Relaxed structures: NaLiSiH6

Films of NaLiSiH6 with (110) faces were cut to different thicknesses. Each has the bulk's composition, and bare surfaces. Indices refer to the conventional cell of the ordered crystal (F-43m). The in-plane lattice was held at the bulk's, and all atoms relaxed.

The (110) surface of NaLiSiH6 (F-43m), 5.0 Å film, relaxed in r2SCAN (VASP):
18
Lattice="6.9759 0 0 0 4.9327 0 0 0 17.7649" pbc="T T F"
H 3.503 1.326 6.539
H 3.503 3.606 6.539
H 1.782 2.466 7.504
Na 1.95 0 7.59
Si 3.521 2.466 7.564
H 5.105 2.466 7.739
Li 6.973 2.466 7.924
H 3.399 1.397 8.774
H 3.399 3.536 8.774
H 6.887 1.069 8.991
H 6.887 3.863 8.991
Li 3.485 0 9.84
H 1.617 0 10.026
Si 0.033 0 10.201
Na 5.438 2.466 10.175
H 5.27 0 10.261
H 0.015 1.14 11.226
H 0.015 3.793 11.226

The (110) surface of NaLiSiH6 (F-43m), 5.0 Å film, relaxed in PBE (GPAW):
18
Lattice="7.0458 0 0 0 4.9821 0 0 0 17.7649" pbc="T T F"
H 3.551 1.345 6.501
H 3.551 3.637 6.501
Na 2.002 0 7.533
H 1.786 2.491 7.455
Si 3.558 2.491 7.544
H 5.155 2.491 7.73
Li 7.029 2.491 7.887
H 3.417 1.409 8.763
H 3.417 3.573 8.763
H 6.94 1.082 9.002
H 6.94 3.9 9.002
Li 3.507 0 9.878
H 1.632 0 10.035
Si 0.035 0 10.221
Na 5.524 2.491 10.232
H 5.309 0 10.31
H 0.029 1.146 11.264
H 0.029 3.836 11.264

The (110) surface of NaLiSiH6 (F-43m), 7.5 Å film, relaxed in r2SCAN (VASP):
27
Lattice="6.9759 0 0 0 4.9327 0 0 0 20.2598" pbc="T T F"
H 3.52 1.335 6.528
H 3.52 3.598 6.528
H 1.785 2.466 7.486
Na 2.045 0 7.598
Si 3.517 2.466 7.562
H 5.109 2.466 7.744
Li 6.947 2.466 7.884
H 3.407 1.375 8.766
H 3.407 3.558 8.766
H 6.973 1.106 8.998
H 6.973 3.826 8.998
Si 0.005 0 10.13
H 1.574 0 10.13
Li 3.457 0 10.13
H 5.39 0 10.13
Na 5.042 2.466 10.13
H 6.973 1.106 11.261
H 6.973 3.826 11.261
H 3.407 1.375 11.494
H 3.407 3.558 11.494
Li 6.947 2.466 12.376
H 5.109 2.466 12.516
Na 2.045 0 12.662
Si 3.517 2.466 12.698
H 1.785 2.466 12.774
H 3.52 1.335 13.732
H 3.52 3.598 13.732

The (110) surface of NaLiSiH6 (F-43m), 7.5 Å film, relaxed in PBE (GPAW):
27
Lattice="7.0458 0 0 0 4.9821 0 0 0 20.2598" pbc="T T F"
H 3.561 1.351 6.473
H 3.561 3.631 6.473
H 1.798 2.491 7.437
Na 2.08 0 7.547
Si 3.556 2.491 7.521
H 5.165 2.491 7.702
Li 7.025 2.491 7.855
H 3.439 1.389 8.738
H 3.439 3.593 8.738
H 7.034 1.117 8.985
H 7.034 3.865 8.985
H 1.584 0 10.13
Li 3.48 0 10.13
H 5.434 0 10.13
Si 7.044 0 10.13
Na 5.09 2.491 10.13
H 7.034 1.117 11.275
H 7.034 3.865 11.275
H 3.439 1.389 11.522
H 3.439 3.593 11.522
Li 7.025 2.491 12.405
H 5.165 2.491 12.558
Na 2.08 0 12.713
Si 3.556 2.491 12.739
H 1.798 2.491 12.823
H 3.561 1.351 13.787
H 3.561 3.631 13.787

The (110) surface of NaLiSiH6 (F-43m), 10.0 Å film, relaxed in r2SCAN (VASP) (doubtful):
36
Lattice="6.9759 0 0 0 4.9327 0 0 0 22.7547" pbc="T T F"
H 3.548 1.335 6.564
H 3.548 3.598 6.564
H 1.796 2.466 7.492
Na 2.049 0 7.601
Si 3.53 2.466 7.598
H 5.122 2.466 7.803
Li 0.01 2.466 7.953
H 3.395 1.379 8.798
H 3.395 3.554 8.798
H 0.022 1.096 9.012
H 0.022 3.837 9.012
Li 3.456 0 10.117
H 5.374 0 10.092
Na 5.132 2.466 10.147
H 1.566 0 10.192
Si 6.965 0 10.15
H 6.927 1.131 11.264
H 6.927 3.802 11.264
H 3.439 1.336 11.491
H 3.439 3.597 11.491
Na 1.644 0 12.608
Si 3.477 2.466 12.604
H 5.054 2.466 12.562
Li 6.944 2.466 12.638
H 1.886 2.466 12.663
H 3.51 1.37 13.743
H 3.51 3.562 13.743
H 6.883 1.088 13.957
H 6.883 3.845 13.957
Li 3.498 0 14.801
H 1.634 0 14.952
Si 0.042 0 15.157
Na 5.537 2.466 15.154
H 5.284 0 15.262
H 0.06 1.132 16.191
H 0.06 3.801 16.191

The (110) surface of NaLiSiH6 (F-43m), 10.0 Å film, relaxed in PBE (GPAW):
36
Lattice="7.0458 0 0 0 4.9821 0 0 0 22.7547" pbc="T T F"
H 3.588 1.351 6.48
H 3.588 3.631 6.48
H 1.81 2.491 7.414
Na 2.086 0 7.533
Si 3.566 2.491 7.528
H 5.174 2.491 7.73
Li 7.041 2.491 7.836
H 3.431 1.392 8.743
H 3.431 3.59 8.743
H 0.02 1.112 8.959
H 0.02 3.87 8.959
Li 3.48 0 10.11
H 5.426 0 10.059
Si 7.035 0 10.11
Na 5.182 2.491 10.125
H 1.582 0 10.152
H 6.998 1.142 11.241
H 6.998 3.84 11.241
H 3.476 1.349 11.513
H 3.476 3.634 11.513
Na 1.66 0 12.63
Si 3.512 2.491 12.645
H 5.105 2.491 12.603
Li 7.003 2.491 12.645
H 1.903 2.491 12.695
H 3.543 1.379 13.796
H 3.543 3.603 13.796
H 6.954 1.099 14.011
H 6.954 3.883 14.011
Li 3.518 0 14.919
H 1.651 0 15.025
Si 0.043 0 15.226
Na 5.609 2.491 15.222
H 5.333 0 15.341
H 0.065 1.14 16.274
H 0.065 3.842 16.274
